Relaxed structures from a DFT study of one Xe atom in hydrogenated amorphous silicon carbide (SiC:H) with 42% H (modelled as Si40C44H60)

They can include metastable forms, forms that only their symmetry keeps from distorting, and reference structures, such as a clean host or a free molecule. Many lattices were held, and may come from another functional. Learned potentials proposed many of the starting structures, and made any amorphous part.

A cell of the film with one added Xe (44 C, 60 H, 40 Si and 1 Xe atoms), relaxed in r2SCAN+rVV10:
145
Lattice="10.943 0.0954 0.0464 0.0958 11.2304 -0.11 0.0471 -0.1086 11.5707" pbc="T T T"
H 4.727 2.127 0.015
H 0.745 7.31 0.005
Si 9.579 3.082 0.07
C 7.86 3.938 0.072
Si 8.388 5.723 0.072
H 7.193 7.886 0.111
H 7.905 10.865 0.075
H 3.077 1.086 0.153
C 6.896 6.833 0.209
H 5.621 11.017 0.202
Si 4.013 4.381 0.297
H 10.079 9.679 0.397
C 10.868 10.423 0.551
Si 3.118 6.928 0.74
Si 1.599 9.513 0.682
C 1.413 7.661 0.797
H 2.731 3.874 0.85
C 4.521 8.11 1.104
H 10.566 5.874 1.216
H 5.968 1.223 1.532
C 6.922 1.764 1.469
H 10.629 10.992 1.46
C 5.293 4.828 1.624
C 9.53 5.835 1.571
Si 6.834 3.679 1.657
Si 5.812 6.749 1.697
H 0.971 7.363 1.751
H 0.194 2.677 1.919
C 10.047 2.863 1.877
H 3.163 6.008 1.868
H 2.896 11.18 1.946
H 9.344 6.787 2.067
C 2.517 10.173 2.168
H 7.491 1.383 2.331
H 9.617 1.966 2.337
H 4.798 4.543 2.561
Si 3.894 8.994 2.606
H 10.195 8.469 2.718
Si 9.395 4.397 2.778
H 7.655 7.585 3.015
H 1.855 10.274 3.037
C 7.628 4.164 3.302
H 3.212 7.846 3.317
H 4.667 1.083 3.378
Xe 1.75 4.665 3.361
C 6.687 7.173 3.355
C 10.432 8.177 3.745
H 9.35 0.149 3.817
H 0.569 8.243 3.84
H 7.644 3.264 3.942
H 10.252 7.109 3.875
C 5.014 9.669 3.891
H 10.134 4.617 4.035
H 4.584 5.521 3.998
H 0.181 10.864 3.953
H 2.213 1.48 4.166
H 7.548 0.438 4.385
H 5.258 2.713 4.363
Si 6.959 5.618 4.354
Si 5.118 0.208 4.487
C 10.135 11.008 4.473
Si 6.226 8.5 4.659
C 5.15 5.337 4.92
Si 9.628 9.292 4.99
C 6.807 0.62 5.17
H 9.206 5.798 5.179
H 2.686 3.628 5.257
H 2.497 9.014 5.259
H 6.871 1.679 5.431
H 2.891 6.68 5.424
Si 3.902 9.487 5.437
Si 4.97 3.593 5.512
C 7.797 9.126 5.482
Si 2.535 1.376 5.622
H 9.867 2.284 5.597
C 8.266 5.947 5.73
C 3.863 0.107 5.902
Si 10.176 0.903 6.063
C 3.176 3.116 6.1
H 0.957 5.848 6.06
Si 4.213 6.474 6.083
H 1.335 10.801 6.106
H 0.285 4.225 6.152
C 5.029 8.143 6.209
C 1.063 0.626 6.509
Si 7.437 10.744 6.49
Si 8.427 7.714 6.608
C 0.813 4.994 6.729
H 0.125 8.009 6.696
C 10.126 8.657 6.696
C 6.293 3.658 6.832
Si 7.963 4.555 7.046
H 6.525 2.658 7.209
C 8.969 0.283 7.435
H 10.019 3.072 7.396
Si 2.435 4.313 7.402
H 5.321 1.623 7.491
H 0.157 5.305 7.548
Si 4.546 0.391 7.583
C 3.835 5.565 7.678
C 6.012 10.393 7.792
Si 5.774 8.497 7.923
C 9.129 3.289 7.994
H 1.41 7.135 7.965
H 2.827 9.457 8.027
Si 9.947 9.984 8.078
Si 5.156 4.313 8.192
C 7.502 7.76 8.246
Si 1.386 0.649 8.336
Si 8.697 1.621 8.847
H 0.556 1.78 8.791
H 9.534 3.898 8.811
Si 7.781 5.966 8.813
C 3.239 0.87 8.915
C 1.72 7.338 8.994
C 0.529 10.432 9.009
C 2.181 3.694 9.159
Si 3.448 6.606 9.191
Si 1.904 9.18 9.196
Si 3.767 2.704 9.342
H 1.258 3.158 9.352
Si 8.219 9.155 9.402
C 6.318 4.94 9.487
C 4.89 7.804 9.46
Si 6.576 10.911 9.479
H 0.995 6.851 9.651
C 7.049 1.489 9.761
H 2.157 4.584 9.794
H 10.046 5.338 9.775
C 9.234 6.03 10.01
H 9.655 7.039 10.004
Si 6.557 3.277 10.389
Si 5.62 6.334 10.469
Si 3.477 0.06 10.617
C 9.532 1.412 10.621
H 8.661 8.655 10.726
Si 10.941 0.228 10.779
C 2.75 9.628 10.764
C 5.301 10.589 10.792
C 4.796 2.884 10.92
C 3.831 5.832 10.883
H 1.209 0.968 10.991
Si 4.508 8.906 10.965
H 10.647 3.908 11.1
Si 7.858 0.978 11.434

A cell of the film with one added Xe (44 C, 60 H, 40 Si and 1 Xe atoms), relaxed in r2SCAN+rVV10:
145
Lattice="10.943 0.0954 0.0464 0.0958 11.2304 -0.11 0.0471 -0.1086 11.5707" pbc="T T T"
C 7.834 3.936 0.045
Si 8.375 5.73 0.042
H 7.228 7.912 -0.007
H 3.047 1.106 0.126
H 0.811 7.434 0.125
H 7.779 10.814 0.143
C 6.91 6.874 0.153
H 5.588 11.02 0.202
Si 4.191 4.362 0.429
Xe 1.09 4.656 0.51
H 10.123 9.646 0.47
C 10.883 10.428 0.585
Si 1.645 9.593 0.726
Si 3.156 6.928 0.878
C 1.489 7.763 0.916
C 4.561 8.131 1.142
H 3.276 3.687 1.374
H 5.867 1.357 1.48
C 6.881 1.78 1.48
H 10.271 6.513 1.472
H 10.624 11.029 1.467
C 9.357 5.949 1.633
Si 6.942 3.699 1.693
C 5.486 4.909 1.67
Si 5.907 6.817 1.695
C 9.987 2.819 1.756
H 0.084 2.416 1.86
H 1.032 7.479 1.867
H 2.927 0.058 2.018
H 3.146 6.026 2.063
H 9.371 2.022 2.197
H 8.73 6.601 2.242
C 2.606 10.304 2.153
H 7.356 1.3 2.349
H 4.958 4.641 2.59
Si 3.924 9.065 2.612
Si 9.545 4.415 2.704
H 10.102 8.454 2.706
H 1.965 10.448 3.031
H 7.678 7.741 3.077
C 7.798 4.182 3.337
H 3.171 7.963 3.317
H 4.67 1.12 3.392
C 6.743 7.234 3.371
C 10.382 8.177 3.726
H 9.369 0.145 3.805
H 10.573 4.639 3.764
H 0.52 8.262 3.784
H 10.22 7.108 3.864
C 5.034 9.708 3.912
H 7.797 3.287 3.982
H 4.65 5.619 3.976
H 0.191 10.851 3.972
H 2.137 1.422 4.114
H 5.368 2.784 4.269
Si 7.049 5.653 4.343
H 7.548 0.449 4.405
Si 5.121 0.246 4.5
C 10.139 11.008 4.478
Si 6.226 8.527 4.683
C 5.219 5.395 4.889
H 2.693 3.697 4.993
Si 9.619 9.294 4.993
C 6.807 0.639 5.19
H 9.278 5.796 5.226
H 2.932 6.658 5.347
H 2.49 9.052 5.254
Si 5.002 3.641 5.414
Si 3.894 9.524 5.437
H 6.892 1.694 5.458
C 7.794 9.135 5.505
Si 2.508 1.418 5.56
H 9.803 2.288 5.585
C 8.321 5.951 5.745
H 0.981 5.774 5.767
C 3.84 0.155 5.893
C 3.161 3.203 5.873
H 0.299 4.176 6.045
Si 10.152 0.919 6.059
Si 4.234 6.497 6.059
H 1.33 10.872 6.106
C 5.013 8.172 6.21
C 1.046 0.695 6.514
C 0.827 5.006 6.532
Si 7.425 10.742 6.498
Si 8.435 7.719 6.622
H 0.13 8.007 6.697
C 10.13 8.655 6.697
C 6.273 3.677 6.793
Si 7.955 4.551 7.044
H 6.491 2.67 7.161
Si 2.441 4.348 7.233
H 0.163 5.407 7.306
C 8.952 0.273 7.426
H 10.002 3.064 7.424
H 5.321 1.63 7.498
Si 4.525 0.41 7.579
C 3.822 5.587 7.651
C 5.979 10.392 7.791
Si 5.746 8.492 7.933
C 9.095 3.264 8.004
H 2.806 9.402 8.033
H 1.317 7.044 8.085
Si 9.939 9.982 8.07
Si 5.14 4.327 8.155
C 7.483 7.762 8.25
Si 1.365 0.662 8.347
Si 8.652 1.577 8.838
H 9.476 3.872 8.831
Si 7.759 5.965 8.807
C 3.221 0.888 8.91
H 0.516 1.757 8.858
C 2.162 3.705 8.976
C 0.525 10.417 9.002
C 1.686 7.3 9.083
H 1.221 3.203 9.18
Si 3.423 6.567 9.238
Si 1.888 9.154 9.211
Si 3.74 2.74 9.303
Si 8.209 9.168 9.393
C 6.291 4.941 9.471
C 4.856 7.782 9.478
Si 6.537 10.91 9.472
H 2.132 4.634 9.552
H 10.05 5.353 9.725
C 6.997 1.483 9.754
H 0.991 6.863 9.805
C 9.235 6.03 9.989
H 9.637 7.047 9.984
Si 6.529 3.274 10.369
Si 5.607 6.329 10.484
Si 3.457 0.068 10.603
C 9.433 1.27 10.601
H 10.358 3.666 10.61
H 8.684 8.685 10.713
Si 10.907 0.19 10.779
C 2.739 9.636 10.765
C 5.272 10.588 10.792
C 4.773 2.897 10.898
H 1.142 0.981 10.993
C 3.845 5.805 10.994
Si 4.489 8.9 10.979
Si 7.779 0.911 11.444
H 4.76 1.991 11.506
Si 9.519 2.886 11.515

A cell of the film with one added Xe (44 C, 60 H, 40 Si and 1 Xe atoms), relaxed in r2SCAN+rVV10:
145
Lattice="10.943 0.0954 0.0464 0.0958 11.2304 -0.11 0.0471 -0.1086 11.5707" pbc="T T T"
C 7.904 3.948 0.029
Si 8.403 5.742 0.026
H 0.751 7.325 0.006
H 3.096 1.05 0.14
H 7.143 7.851 0.054
C 6.878 6.798 0.198
H 5.631 11.01 0.206
H 10.147 9.698 0.315
Si 4.031 4.314 0.351
C 10.917 10.45 0.51
Si 1.628 9.513 0.672
Si 3.079 6.85 0.821
C 1.409 7.668 0.809
H 2.792 3.798 1.007
H 10.598 5.951 1.107
C 4.501 8.033 1.147
C 7.023 1.785 1.433
H 10.649 10.99 1.425
C 9.573 5.899 1.491
H 6.094 1.216 1.57
Si 6.931 3.69 1.641
C 5.346 4.785 1.644
Si 5.831 6.703 1.717
H 0.36 2.851 1.777
C 10.204 2.956 1.784
H 0.937 7.394 1.754
H 2.956 11.162 1.934
H 2.996 5.91 1.976
H 9.39 6.854 1.986
Xe 7.825 9.792 2.008
C 2.546 10.168 2.158
H 7.662 1.451 2.264
H 9.858 2.041 2.281
H 4.873 4.482 2.587
Si 3.878 8.953 2.633
Si 9.552 4.473 2.711
H 10.385 8.402 2.787
H 1.874 10.296 3.016
H 7.701 7.431 3.084
C 7.784 4.17 3.287
H 3.15 7.839 3.344
H 4.717 1.016 3.352
C 6.702 7.096 3.388
H 9.409 0.105 3.827
H 10.481 4.748 3.846
C 10.526 8.1 3.826
H 7.825 3.248 3.896
H 10.324 7.034 3.928
C 5.004 9.606 3.922
H 4.616 5.507 3.993
H 0.65 8.15 4.015
H 0.226 10.789 3.979
H 2.196 1.39 4.106
H 5.316 2.685 4.321
H 7.583 0.455 4.415
Si 6.999 5.56 4.366
Si 5.137 0.153 4.484
C 10.175 10.946 4.487
Si 6.234 8.442 4.683
C 5.179 5.297 4.912
Si 9.654 9.236 5.011
H 2.672 3.647 5.082
C 6.816 0.583 5.185
H 9.239 5.758 5.2
H 2.489 8.986 5.311
H 2.926 6.621 5.37
H 6.839 1.635 5.474
Si 4.975 3.557 5.464
C 7.811 9.081 5.496
Si 3.899 9.453 5.46
Si 2.533 1.352 5.561
H 9.873 2.224 5.558
C 8.294 5.914 5.74
H 1.026 5.75 5.845
C 3.868 0.091 5.887
C 3.143 3.131 5.95
Si 10.198 0.858 6.056
H 0.306 4.162 6.062
Si 4.228 6.432 6.076
H 1.361 10.781 6.086
C 5.03 8.104 6.228
C 1.086 0.605 6.49
Si 7.448 10.701 6.496
C 0.832 4.968 6.588
Si 8.434 7.68 6.626
H 0.129 7.968 6.731
C 10.131 8.619 6.728
C 6.279 3.626 6.814
Si 7.953 4.528 7.035
H 6.515 2.632 7.203
H 10.01 3.057 7.291
Si 2.426 4.288 7.315
H 0.154 5.368 7.349
C 8.985 0.254 7.429
H 5.329 1.597 7.473
Si 4.556 0.366 7.571
C 3.818 5.531 7.667
C 6.011 10.364 7.799
C 9.151 3.28 7.93
Si 5.764 8.462 7.942
H 1.387 7.08 7.99
H 2.839 9.401 8.023
Si 9.957 9.96 8.089
Si 5.143 4.282 8.171
Si 1.41 0.618 8.313
C 7.491 7.734 8.252
H 9.596 3.888 8.727
Si 8.718 1.629 8.798
H 0.568 1.742 8.76
Si 7.748 5.939 8.796
C 3.255 0.839 8.905
C 1.705 7.298 9.014
C 0.553 10.409 8.995
C 2.171 3.656 9.078
Si 3.425 6.549 9.215
Si 1.915 9.142 9.194
Si 3.763 2.679 9.323
H 1.248 3.125 9.283
Si 8.219 9.127 9.4
C 6.29 4.92 9.473
C 4.871 7.749 9.48
Si 6.6 10.891 9.483
C 7.06 1.514 9.7
H 2.138 4.559 9.697
H 10.024 5.323 9.726
H 0.976 6.833 9.683
H 9.653 7.032 9.906
C 9.224 6.028 9.953
Si 6.558 3.272 10.362
Si 5.587 6.281 10.49
Si 3.499 0.024 10.606
C 9.585 1.456 10.56
Si 10.982 0.253 10.74
H 8.656 8.635 10.73
C 2.771 9.597 10.755
C 5.323 10.549 10.802
H 1.251 0.995 10.93
C 4.798 2.851 10.914
C 3.799 5.771 10.937
H 10.683 3.969 10.989
Si 4.507 8.856 10.986
Si 7.902 1.069 11.342
H 7.955 10.839 11.325
H 4.805 1.963 11.551
Si 9.697 3.022 11.567

A cell of the film with one added Xe (44 C, 60 H, 40 Si and 1 Xe atoms), relaxed in r2SCAN+rVV10:
145
Lattice="11.4474 0.0899 0.2457 0.0923 10.924 -0.1013 0.2457 -0.1011 11.2469" pbc="T T T"
H 2.929 6.235 0.016
C 1.935 2.461 0.18
Si 3.072 0.946 0.264
H 6.299 9.395 0.372
H 2.827 9.459 0.354
C 2.171 10.34 0.4
C 3.396 5.387 0.534
H 5.395 0.54 0.994
C 9.501 5.014 1.022
Si 5.172 5.853 0.999
C 8.621 8.052 0.985
Si 10.471 8.634 0.98
C 10.591 2.022 1.051
H 7.37 2.709 1.071
H 10.507 5.406 1.226
H 4.91 7.285 1.23
H 11.276 7.45 1.385
Si 9.545 0.519 1.534
C 4.494 0.909 1.502
H 2.921 5.362 1.528
Si 0.742 2.459 1.684
H 5.342 3.656 1.849
H 4.738 1.867 1.966
H 9.042 4.814 2.005
Si 1.206 10.309 1.99
H 1.81 7.968 2.054
H 7.063 9.955 2.165
C 10.788 10.078 2.152
H 4.28 0.195 2.308
H 7.248 1.036 2.393
H 0.702 3.784 2.363
C 5.585 4.601 2.362
H 6.673 4.564 2.516
H 5.449 8.05 2.661
Si 7.702 8.724 2.664
C 2.039 8.791 2.746
H 3.126 8.934 2.714
C 1.308 1.105 2.838
C 8.251 1.112 2.827
H 6.477 6.653 2.848
H 8.471 2.182 2.929
H 2.362 1.326 3.042
C 6.285 7.653 3.238
H 10.686 7.853 3.503
H 8.615 6.147 3.646
H 0.798 1.193 3.8
H 3.36 5.147 3.786
H 1.779 8.464 3.75
Si 10.419 9.271 3.834
H 4.357 2.067 4.014
Si 4.715 4.557 4.024
H 7.87 3.522 4.072
H 10.586 4.333 4.135
H 0.759 6.817 4.053
C 8.628 9.364 4.201
Si 8.272 0.407 4.582
H 10.561 1.474 4.589
H 5.414 9.743 4.574
C 8.748 6.236 4.733
C 4.55 2.829 4.776
C 0.407 6.486 5.028
Si 5.595 7.373 4.963
H 4.189 7.869 5.043
H 0.82 9.855 5.067
C 7.701 3.495 5.154
Si 10.439 5.401 5.178
Xe 2.949 10.664 5.218
C 5.597 5.569 5.32
C 9.833 1.34 5.395
H 1.91 2.466 5.436
H 1.206 5.913 5.502
Si 8.444 7.927 5.49
C 11.261 9.6 5.508
Si 7.415 5.257 5.623
Si 6.152 2.514 5.691
C 6.757 0.722 5.798
H 2.734 5.296 5.87
Si 5.984 9.937 5.933
Si 3.171 2.853 6.119
Si 9.213 2.986 6.138
C 6.722 8.173 6.213
H 8.227 9.942 6.284
Si 11.342 7.966 6.447
Si 10.396 10.918 6.531
C 3.096 4.622 6.647
C 10.271 4.525 6.833
Si 4.862 5.013 6.976
C 9.586 7.7 7
C 8.742 10.379 7.125
H 0.874 2.74 7.34
C 5.77 3.368 7.376
H 4.33 8.926 7.388
Si 7.553 0.901 7.506
H 2.502 4.757 7.55
C 7.641 5.634 7.506
H 1.694 6.886 7.507
C 4.925 9.842 7.458
H 4.234 10.663 7.622
C 8.493 2.5 7.71
C 0.965 7.674 7.727
C 3.393 1.932 7.812
Si 9.391 6.009 7.815
H 2.888 0.967 7.878
Si 6.634 7.235 7.904
H 1.556 8.581 7.92
H 4.075 7.057 8.087
H 0.422 0.619 8.245
Si 7.331 3.916 8.189
Si 11.468 3.896 8.153
C 4.966 6.431 8.22
Si 8.909 8.95 8.223
H 0.843 4.951 8.344
C 10.835 0.379 8.386
H 2.767 2.584 8.444
Si 5.099 2.185 8.67
Si 9.708 1.815 8.911
H 2.08 10.104 8.943
C 6.476 0.785 9.048
Si 5.956 9.92 9.007
H 4.901 6.03 9.239
C 7.326 8.569 9.167
H 2.711 4.262 9.514
Si 11.596 7.376 9.64
C 9.942 6.297 9.662
Si 10.215 10.066 9.658
C 10.853 3.019 9.771
H 10.44 5.345 9.915
H 3.887 0.704 10.149
H 5.027 9.643 10.131
H 1.124 6.448 10.156
Si 1.302 10.249 10.205
Si 7.98 1.144 10.278
C 5.048 3.086 10.333
H 6.626 6.344 10.252
Si 6.8 3.922 10.409
Si 0.567 1.712 10.523
C 11.431 9.007 10.55
Si 3.326 3.759 10.768
Si 7.881 9.051 11.024
C 8.957 10.646 11.039
H 5.239 2.281 11.054
C 6.929 5.681 11.074
C 7.97 2.736 11.285
Si 8.783 6.247 11.348
Si 9.819 3.252 11.413

A cell of the film with one added Xe (44 C, 60 H, 40 Si and 1 Xe atoms), relaxed in r2SCAN+rVV10:
145
Lattice="11.4474 0.0899 0.2457 0.0923 10.924 -0.1013 0.2457 -0.1011 11.2469" pbc="T T T"
C 1.853 2.523 0.039
Si 3.008 1.052 0.191
H 6.257 9.361 0.345
C 2.092 10.501 0.438
H 2.806 9.684 0.504
H 5.345 0.686 0.903
C 3.509 4.842 0.927
C 9.472 5.053 0.938
C 8.622 8.089 0.932
C 10.551 2.072 0.986
H 7.35 2.739 0.97
Si 10.479 8.686 0.968
H 10.484 5.453 1.093
Si 5.222 5.63 1.128
H 2.749 5.547 1.279
C 4.445 1.058 1.411
H 11.302 7.521 1.401
Si 9.518 0.57 1.492
H 4.773 6.953 1.543
Si 0.706 2.576 1.587
H 3.509 4.038 1.68
H 4.68 2.032 1.843
H 5.887 3.493 1.947
H 9.062 4.855 1.94
Si 1.179 10.492 2.039
H 7.134 10.024 2.104
C 10.786 10.151 2.136
H 4.245 0.367 2.238
H 0.644 3.943 2.171
H 2.072 8.219 2.349
H 7.225 1.097 2.361
C 5.906 4.479 2.424
H 5.496 8.163 2.534
Si 7.75 8.782 2.607
H 6.95 4.677 2.681
H 6.511 6.759 2.723
C 8.233 1.16 2.786
C 1.275 1.3 2.839
H 8.464 2.226 2.893
C 2.167 9.148 2.927
H 3.223 9.445 2.864
H 2.34 1.478 3.048
C 6.302 7.743 3.141
H 10.783 7.936 3.506
H 3.515 5.101 3.602
H 8.648 6.209 3.568
H 0.769 1.451 3.795
Si 10.484 9.346 3.828
H 4.465 1.99 3.905
Si 4.825 4.479 3.937
H 7.922 3.526 4.008
H 1.968 8.909 3.969
H 10.631 4.407 4.075
H 0.832 6.898 4.065
C 8.68 9.406 4.156
Si 8.272 0.429 4.532
H 10.553 1.48 4.548
H 5.034 9.917 4.587
C 4.59 2.755 4.677
C 8.759 6.287 4.659
Si 5.566 7.373 4.834
H 4.147 7.832 4.899
C 0.43 6.551 5.017
C 7.726 3.515 5.082
Si 10.459 5.464 5.124
C 5.623 5.568 5.199
H 0.929 9.991 5.163
C 9.825 1.366 5.354
H 1.995 2.126 5.364
Si 8.425 7.982 5.418
Si 7.43 5.282 5.527
H 1.208 5.983 5.529
C 11.356 9.691 5.515
Si 6.185 2.508 5.607
H 2.712 5.132 5.612
C 6.743 0.718 5.724
Si 5.839 10.002 5.843
Si 3.203 2.717 5.994
Si 9.22 3.019 6.082
C 6.657 8.233 6.083
H 8.18 9.96 6.25
C 3.073 4.516 6.438
Si 11.344 8.027 6.431
Si 10.293 0.028 6.602
C 10.265 4.571 6.772
Si 4.838 4.974 6.8
C 9.563 7.75 6.933
C 8.728 10.398 7.069
H 0.842 2.756 7.259
C 5.765 3.372 7.264
H 2.452 4.694 7.316
H 4.297 8.891 7.308
Si 7.541 0.92 7.428
C 7.621 5.673 7.397
C 4.809 9.856 7.386
H 1.636 6.885 7.522
H 4.04 10.61 7.516
C 8.473 2.53 7.64
C 3.405 1.891 7.716
Si 9.356 6.051 7.737
C 0.918 7.685 7.739
H 2.88 0.94 7.811
Si 6.584 7.26 7.773
H 4.038 6.981 7.908
C 4.946 6.382 8.019
H 1.521 8.577 7.958
Si 11.452 3.92 8.091
Si 7.305 3.957 8.091
H 0.393 0.623 8.215
Si 8.868 8.975 8.176
H 2.769 2.582 8.3
H 0.861 4.948 8.293
C 10.802 0.398 8.356
Si 5.093 2.192 8.561
Si 9.675 1.84 8.849
C 6.456 0.815 8.948
Si 5.898 9.975 8.914
H 4.916 5.944 9.02
H 2.079 10.129 8.971
C 7.252 8.597 9.078
H 2.715 4.561 9.579
C 9.837 6.332 9.589
Si 11.488 7.387 9.619
Si 10.18 10.087 9.625
C 10.813 3.05 9.695
H 10.345 5.383 9.834
H 3.814 0.735 10.084
H 5.047 9.802 10.105
Si 7.946 1.168 10.2
C 5.009 3.119 10.191
H 0.884 6.363 10.16
Si 1.265 10.285 10.209
Si 6.758 3.968 10.309
H 6.468 6.402 10.304
Si 0.507 1.735 10.45
C 11.401 9.033 10.528
Xe 3.36 7.504 10.557
Si 3.3 3.775 10.695
H 5.194 2.336 10.939
Si 7.842 9.074 10.972
C 8.911 10.679 10.992
C 6.854 5.702 11.059
C 7.933 2.774 11.181
Si 9.78 3.291 11.329
Si 8.726 6.279 11.291

A cell of the film with one added Xe (44 C, 60 H, 40 Si and 1 Xe atoms), relaxed in r2SCAN+rVV10:
145
Lattice="11.5108 0.0147 0.3365 0.017 11.3964 0.351 0.337 0.3487 11.2962" pbc="T T T"
C 2.854 0.784 0.291
H 0.689 6.459 0.274
H 7.4 1.204 0.357
Si 1.085 1.453 0.446
H 10.176 3.803 0.445
H 8.958 6.161 0.608
H 6.658 7.973 0.55
C 4.228 3.697 0.659
C 8.008 0.467 0.928
H 3.312 4.264 0.86
C 11.123 0.314 1.016
Si 10.356 8.057 0.971
H 5.337 10.149 1.107
Si 9.577 1.464 1.239
H 6.999 5.313 1.382
C 9.45 6.547 1.51
H 4.713 3.466 1.612
Si 1.672 8.926 1.7
H 10.202 5.792 1.789
C 1.019 2.518 1.997
H 1.756 3.334 2.03
C 5.237 10.51 2.137
H 1.901 5.71 2.192
H 4.693 6.699 2.242
Si 6.715 0.151 2.295
Si 3.557 11.429 2.257
H 6.699 8.455 2.382
C 11.225 8.902 2.442
H 6.204 1.547 2.499
H 11.545 2.995 2.465
C 7.168 5.185 2.459
H 9.609 1.975 2.641
H 7.733 4.248 2.563
Si 2.301 7.054 2.691
H 8.287 8.996 2.777
H 6.193 5.041 2.918
Si 8.29 6.637 2.93
C 2.75 9.87 2.929
Si 11.007 10.677 2.879
H 3.757 2.253 3.111
C 4.169 7.213 3.064
C 7.484 8.32 3.132
Si 4.418 9.115 3.201
C 3.326 1.26 3.281
H 9.627 10.85 3.382
Si 1.479 1.467 3.545
H 11.388 4.943 3.812
C 0.629 11.165 4.026
H 3.8 0.843 4.177
C 1.23 7.719 4.183
Si 10.875 8.086 4.21
H 4.133 4.842 4.25
H 1.883 5.063 4.286
C 7.281 11.007 4.369
C 9.389 6.648 4.453
Si 1.797 9.685 4.498
H 8.311 11.331 4.524
H 0.596 3.411 4.642
H 6.643 0.212 4.699
Si 4.514 6.232 4.653
Si 6.928 9.197 4.728
H 8.528 3.712 4.769
H 6.5 4.922 4.801
Si 10.45 5.234 4.937
C 5.079 9.22 4.942
H 9.99 2.754 5.008
H 9.778 0.417 5.099
C 1.215 2.609 5.058
H 2.201 3.079 5.188
Si 1.597 6.198 5.189
C 9.476 3.668 5.322
C 6.29 5.867 5.305
H 4.836 8.243 5.389
H 4.471 0.257 5.767
Si 7.994 6.607 5.798
C 10.598 9.155 5.785
Si 11.009 11.033 5.775
Xe 5.479 2.685 5.931
C 3.2 6.6 6.052
H 5.992 5.54 6.313
C 7.579 8.332 6.29
C 11.486 5.913 6.399
C 2.51 9.786 6.403
Si 4.392 10.208 6.357
H 8.248 11.475 6.555
Si 0.595 2.131 6.781
H 3.447 5.852 6.824
Si 9.084 9.153 6.915
Si 11.399 7.771 6.994
Si 2.32 8.017 7.015
C 11.553 0.343 7.072
Si 9.181 3.775 7.156
C 8.427 5.529 7.367
H 5.412 7.121 7.522
C 8.478 10.895 7.453
Si 0.281 4.909 7.608
H 8.159 2.817 7.666
H 1.735 4.597 7.696
H 7.413 5.237 7.704
Si 6.396 8.207 7.745
H 3.808 0.424 7.915
C 5.5 9.837 7.88
Si 1.546 10.779 7.86
C 10.812 3.341 8.016
H 6.417 1.014 8.087
C 10.014 8.063 8.236
Si 9.989 11.387 8.43
C 2.864 0.331 8.47
H 4.382 3.349 8.54
Si 6.898 11.003 8.471
Si 2.179 2.082 8.587
Si 8.882 6.698 8.769
C 2.738 7.773 8.821
H 4.859 9.805 8.772
H 2.583 6.702 9.019
H 3.806 7.958 8.983
H 11.54 5.775 9.133
C 3.551 3.198 9.238
C 7.337 7.621 9.295
H 3.122 4.188 9.448
Si 10.435 9.415 9.447
C 0.669 10.047 9.412
C 9.934 0.866 9.687
Si 10.681 2.595 9.774
H 6.65 6.896 9.764
C 0.913 2.015 9.926
H 9.37 5.912 9.938
Si 1.718 8.692 10.098
C 7.255 10.596 10.239
H 4.815 11.011 10.45
H 11.518 6.982 10.493
H 5.603 1.937 10.606
Si 3.369 11.201 10.598
Si 7.733 8.848 10.666
H 6.398 10.975 10.795
Si 11.602 11.689 10.78
Si 4.261 2.543 10.878
C 0.538 7.549 10.923
C 9.527 9.375 11.113
Si 8.805 11.193 11.067
H 8.895 3.651 11.219
C 9.935 3.312 11.335
C 2.788 9.565 11.309
H 5.241 4.708 11.397
H 3.722 8.996 11.488
